Relaxed surfaces of MoO3 (Cc)

Miller indices refer to the conventional cell with roughly a = 10.5 Å, b = 10.3 Å, c = 7.3 Å, beta = 135.6°. A slab's termination, or an adsorbate's site, needn't be the most stable one. Unless it was free, the lattice is the bulk crystal's, which may come from another functional.

A (110) slab (8 Mo and 24 O atoms), relaxed in r2SCAN with the first 13 atoms held:
32
Lattice="7.2769 0 0 -3.5572 6.3592 0 0 0 25.017" pbc="T T F"
Mo -0.533 3.502 10.762
O -2.125 4.429 11.743
O -0.773 2.104 11.813
O 0.564 4.41 11.797
O 0.435 0.218 13.209
O 2.792 4.286 13.204
O 5.032 0.269 13.298
Mo 4.462 4.848 13.32
Mo 0.922 5.043 13.795
Mo -0.82 1.794 13.892
O -0.828 5.249 13.942
O 0.51 2.925 14.029
O 5.117 2.933 13.978
O -0.871 2.116 7.09
O 0.508 4.422 7.105
O -2.115 4.442 7.258
O 1.588 0.709 7.471
Mo 0.872 2.421 7.607
O 2.837 3.014 7.598
O 4.181 0.785 7.682
Mo 4.639 2.831 7.808
Mo -0.515 5.757 7.8
O 0.547 2.786 9.389
O 5.041 2.911 9.488
O -0.651 5.278 9.46
O 4.228 4.957 15.335
O 1.49 5.007 15.406
O 6.473 1.044 15.52
Mo 3.499 5.915 16.689
O 1.075 0.274 17.455
O 1.873 6.241 17.742
O 2.554 5.059 18.083
